Relaxed structures: Fm-3m Pd(111) on I41/amd ThSiO4(100)

14 cells of Pd(111) on 2 of ThSiO4(100), with [2-31] along [010]; the film is strained by +0.3% and −2.3% in the plane and +1.2% along its normal. The learned potential PET-MAD placed the film on the substrate, for up to three pairs of terminations. DFT then relaxed up to 6 Å on each side of the interface, with the rest of the substrate held and the rest of the film rigid, and the same atoms of each slab alone.

The interface (O96Pd84Si24Th24), relaxed in r2SCAN+rVV10:
228
Lattice="0 7.1245 0 -12.6614 0 0 0 0 48" pbc="T T F"
O -7.477 3.557 7.349
O -1.147 3.557 7.349
O -6.775 7.122 7.346
O -0.444 7.122 7.346
O -9.014 1.237 8.447
O -2.684 1.237 8.447
O -11.563 2.316 8.444
O -5.233 2.316 8.444
O -11.565 4.799 8.441
O -5.234 4.799 8.441
O -9.013 5.877 8.443
O -2.683 5.877 8.443
Si -12.649 3.557 8.461
Th -9.38 3.558 8.543
Si -6.319 3.557 8.461
Th -3.05 3.558 8.543
Th -11.2 7.118 8.544
Si -7.93 7.12 8.462
Th -4.869 7.118 8.544
Si -1.599 7.12 8.462
O -7.302 3.561 9.817
O -0.971 3.561 9.817
O -6.94 7.122 9.814
O -0.61 7.122 9.814
O -10.009 3.563 10.798
O -3.679 3.563 10.798
O -10.567 7.12 10.798
O -4.236 7.12 10.798
O -8.467 1.256 12.067
O -2.136 1.256 12.067
O -12.108 2.298 12.068
O -5.777 2.298 12.068
Si -11.069 3.56 12.054
Th -7.896 3.557 12.07
Si -4.738 3.56 12.054
Th -1.565 3.557 12.07
O -12.109 4.82 12.07
O -5.778 4.82 12.07
O -8.466 5.859 12.068
O -2.135 5.859 12.068
Si -9.507 7.119 12.053
Th -6.349 7.122 12.069
Si -3.176 7.119 12.053
Th -0.019 7.122 12.069
O -10.54 0 13.319
O -4.21 0 13.319
O -10.035 3.562 13.319
O -3.704 3.562 13.319
O -6.869 0 14.36
O -0.539 0 14.36
O -7.375 3.562 14.36
O -1.044 3.562 14.36
Th -11.079 0 15.621
Si -7.913 0 15.621
Th -4.748 0 15.621
Si -1.583 0 15.621
O -8.957 1.261 15.621
O -2.627 1.261 15.621
O -11.617 2.302 15.621
O -5.287 2.302 15.621
Th -9.496 3.562 15.621
Si -6.331 3.562 15.621
Th -3.165 3.562 15.621
Si 0 3.562 15.621
O -11.617 4.823 15.621
O -5.287 4.823 15.621
O -8.957 5.864 15.621
O -2.627 5.864 15.621
O -6.869 0 16.881
O -0.539 0 16.881
O -7.375 3.562 16.881
O -1.044 3.562 16.881
O -10.54 0 17.922
O -4.21 0 17.922
O -10.035 3.562 17.922
O -3.704 3.562 17.922
Si -9.496 0 19.183
Th -6.331 0 19.183
Si -3.165 0 19.183
Th 0 0 19.183
O -8.452 1.261 19.183
O -2.121 1.261 19.183
O -12.123 2.302 19.183
O -5.792 2.302 19.183
Si -11.079 3.562 19.183
Th -7.913 3.562 19.183
Si -4.748 3.562 19.183
Th -1.583 3.562 19.183
O -12.123 4.823 19.183
O -5.792 4.823 19.183
O -8.452 5.864 19.183
O -2.121 5.864 19.183
O -10.54 0 20.443
O -4.21 0 20.443
O -10.035 3.562 20.443
O -3.704 3.562 20.443
O -6.869 0 21.485
O -0.539 0 21.485
O -7.375 3.562 21.485
O -1.044 3.562 21.485
Th -11.082 0 22.73
Th -4.745 0 22.73
O -8.948 1.261 22.748
O -11.624 2.301 22.746
Th -9.49 3.562 22.731
Th -3.166 3.562 22.728
O -5.296 4.824 22.746
O -2.616 5.863 22.748
Si -7.902 0.003 22.76
O -2.617 1.256 22.753
O -5.295 2.305 22.75
Si -6.341 3.565 22.763
Si -0.009 3.559 22.757
O -11.624 4.818 22.754
O -8.948 5.869 22.756
Si -1.57 7.122 22.765
O -6.845 0.012 24.016
O -7.386 3.571 24.029
O -1.063 3.55 24.015
O -0.522 7.116 24.029
O -10.54 0.031 25.003
O -10.03 3.531 25.004
O -3.726 3.577 24.997
O -4.183 7.105 25.005
Si -3.115 0.008 26.242
O -2.059 1.25 26.244
O -5.845 2.31 26.246
Si -11.13 3.567 26.21
Si -4.789 3.551 26.238
O -12.172 4.819 26.167
O -8.396 5.87 26.166
Si -9.438 7.123 26.206
Th -6.279 0.003 26.329
O -8.414 1.266 26.256
O -12.153 2.298 26.261
Th -1.625 3.558 26.322
O -5.817 4.817 26.303
O -2.086 5.867 26.304
Th -7.974 3.576 26.355
Th -12.593 7.112 26.354
O -4.206 0.053 27.441
O -3.69 3.503 27.428
O -10.093 3.63 27.454
O -10.473 7.064 27.454
Pd -7.06 0.023 29.312
Pd -0.736 3.595 29.317
Pd -4.341 0.544 29.44
Pd -1.625 1.049 29.364
Pd -11.617 1.584 29.427
Pd -8.847 2.049 29.43
Pd -6.185 2.572 29.366
Pd -3.473 3.105 29.435
Pd -10.671 4.118 29.409
Pd -7.946 4.597 29.36
Pd -5.291 5.129 29.43
Pd -2.513 5.626 29.432
Pd -12.521 6.141 29.365
Pd -9.776 6.658 29.395
Pd -4.673 2.047 31.641
Pd -1.974 2.575 31.638
Pd -11.012 5.604 31.635
Pd -8.324 6.14 31.618
Pd -2.86 0.021 31.691
Pd -0.169 0.526 31.671
Pd -10.122 1.046 31.689
Pd -7.39 1.543 31.661
Pd -11.924 3.074 31.669
Pd -9.192 3.578 31.687
Pd -6.501 4.085 31.674
Pd -3.787 4.618 31.696
Pd -1.062 5.106 31.666
Pd -5.602 6.634 31.677
Pd -11.332 0.003 33.91
Pd -8.613 0.52 33.909
Pd -5.898 1.031 33.905
Pd -3.188 1.545 33.91
Pd -0.477 2.045 33.918
Pd -10.423 2.554 33.936
Pd -7.71 3.062 33.931
Pd -5.002 3.57 33.914
Pd -2.283 4.081 33.914
Pd -12.228 4.587 33.904
Pd -9.52 5.107 33.907
Pd -6.815 5.61 33.91
Pd -4.095 6.12 33.936
Pd -1.378 6.624 33.93
Pd -7.099 0.001 36.17
Pd -4.386 0.51 36.17
Pd -1.673 1.019 36.17
Pd -11.621 1.528 36.17
Pd -8.908 2.037 36.17
Pd -6.195 2.546 36.17
Pd -3.482 3.055 36.17
Pd -0.769 3.563 36.17
Pd -10.717 4.072 36.17
Pd -8.004 4.581 36.17
Pd -5.291 5.09 36.17
Pd -2.578 5.599 36.17
Pd -12.526 6.108 36.17
Pd -9.813 6.617 36.17
Pd -2.884 0.007 38.422
Pd -0.171 0.516 38.422
Pd -10.119 1.025 38.422
Pd -7.406 1.534 38.422
Pd -4.693 2.042 38.422
Pd -1.98 2.551 38.422
Pd -11.928 3.06 38.422
Pd -9.215 3.569 38.422
Pd -6.502 4.078 38.422
Pd -3.788 4.587 38.422
Pd -1.075 5.096 38.422
Pd -11.024 5.605 38.422
Pd -8.31 6.114 38.422
Pd -5.597 6.622 38.422
Pd -11.329 0.017 40.702
Pd -8.616 0.526 40.702
Pd -5.902 1.035 40.702
Pd -3.189 1.544 40.702
Pd -0.476 2.053 40.702
Pd -10.424 2.562 40.702
Pd -7.711 3.071 40.702
Pd -4.998 3.579 40.702
Pd -2.285 4.088 40.702
Pd -12.233 4.597 40.702
Pd -9.52 5.106 40.702
Pd -6.807 5.615 40.702
Pd -4.094 6.124 40.702
Pd -1.381 6.633 40.702

The strained slab of Fm-3m Pd(111) alone (Pd84), relaxed in r2SCAN+rVV10:
84
Lattice="0 7.1245 0 -12.6614 0 0 0 0 25.6" pbc="T T F"
Pd -4.339 0.476 7.144
Pd -1.626 0.984 7.146
Pd -11.575 1.493 7.145
Pd -8.864 2.005 7.146
Pd -6.148 2.512 7.146
Pd -3.434 3.02 7.145
Pd -0.721 3.529 7.145
Pd -10.666 4.037 7.144
Pd -7.955 4.548 7.146
Pd -5.244 5.057 7.145
Pd -2.53 5.564 7.145
Pd -12.477 6.072 7.145
Pd -9.766 6.583 7.145
Pd -7.053 7.094 7.145
Pd -2.86 0.006 9.425
Pd -0.145 0.516 9.425
Pd -10.095 1.025 9.425
Pd -7.382 1.535 9.426
Pd -4.668 2.043 9.425
Pd -1.954 2.551 9.425
Pd -11.902 3.062 9.424
Pd -9.189 3.57 9.425
Pd -6.476 4.079 9.426
Pd -3.765 4.587 9.425
Pd -1.051 5.096 9.425
Pd -10.998 5.605 9.425
Pd -8.285 6.115 9.425
Pd -5.572 6.624 9.424
Pd -11.324 0.048 11.674
Pd -8.611 0.557 11.674
Pd -5.897 1.066 11.674
Pd -3.184 1.574 11.674
Pd -0.47 2.083 11.674
Pd -10.42 2.593 11.673
Pd -7.707 3.102 11.675
Pd -4.993 3.61 11.674
Pd -2.28 4.118 11.673
Pd -12.229 4.628 11.674
Pd -9.515 5.137 11.674
Pd -6.802 5.646 11.674
Pd -4.089 6.154 11.674
Pd -1.376 6.663 11.674
Pd -7.12 0.079 13.924
Pd -4.407 0.588 13.924
Pd -1.694 1.097 13.924
Pd -11.642 1.606 13.924
Pd -8.929 2.115 13.924
Pd -6.216 2.624 13.924
Pd -3.503 3.133 13.924
Pd -0.79 3.641 13.924
Pd -10.738 4.15 13.924
Pd -8.025 4.659 13.924
Pd -5.311 5.168 13.924
Pd -2.598 5.677 13.924
Pd -12.547 6.186 13.924
Pd -9.834 6.695 13.924
Pd -2.905 0.085 16.176
Pd -0.192 0.594 16.176
Pd -10.14 1.103 16.176
Pd -7.427 1.612 16.176
Pd -4.714 2.12 16.176
Pd -2.001 2.629 16.176
Pd -11.949 3.138 16.176
Pd -9.236 3.647 16.176
Pd -6.522 4.156 16.176
Pd -3.809 4.665 16.176
Pd -1.096 5.174 16.176
Pd -11.044 5.683 16.176
Pd -8.331 6.192 16.176
Pd -5.618 6.7 16.176
Pd -11.35 0.095 18.456
Pd -8.636 0.604 18.456
Pd -5.923 1.113 18.456
Pd -3.21 1.622 18.456
Pd -0.497 2.131 18.456
Pd -10.445 2.64 18.456
Pd -7.732 3.149 18.456
Pd -5.019 3.657 18.456
Pd -2.306 4.166 18.456
Pd -12.254 4.675 18.456
Pd -9.541 5.184 18.456
Pd -6.828 5.693 18.456
Pd -4.114 6.202 18.456
Pd -1.401 6.711 18.456
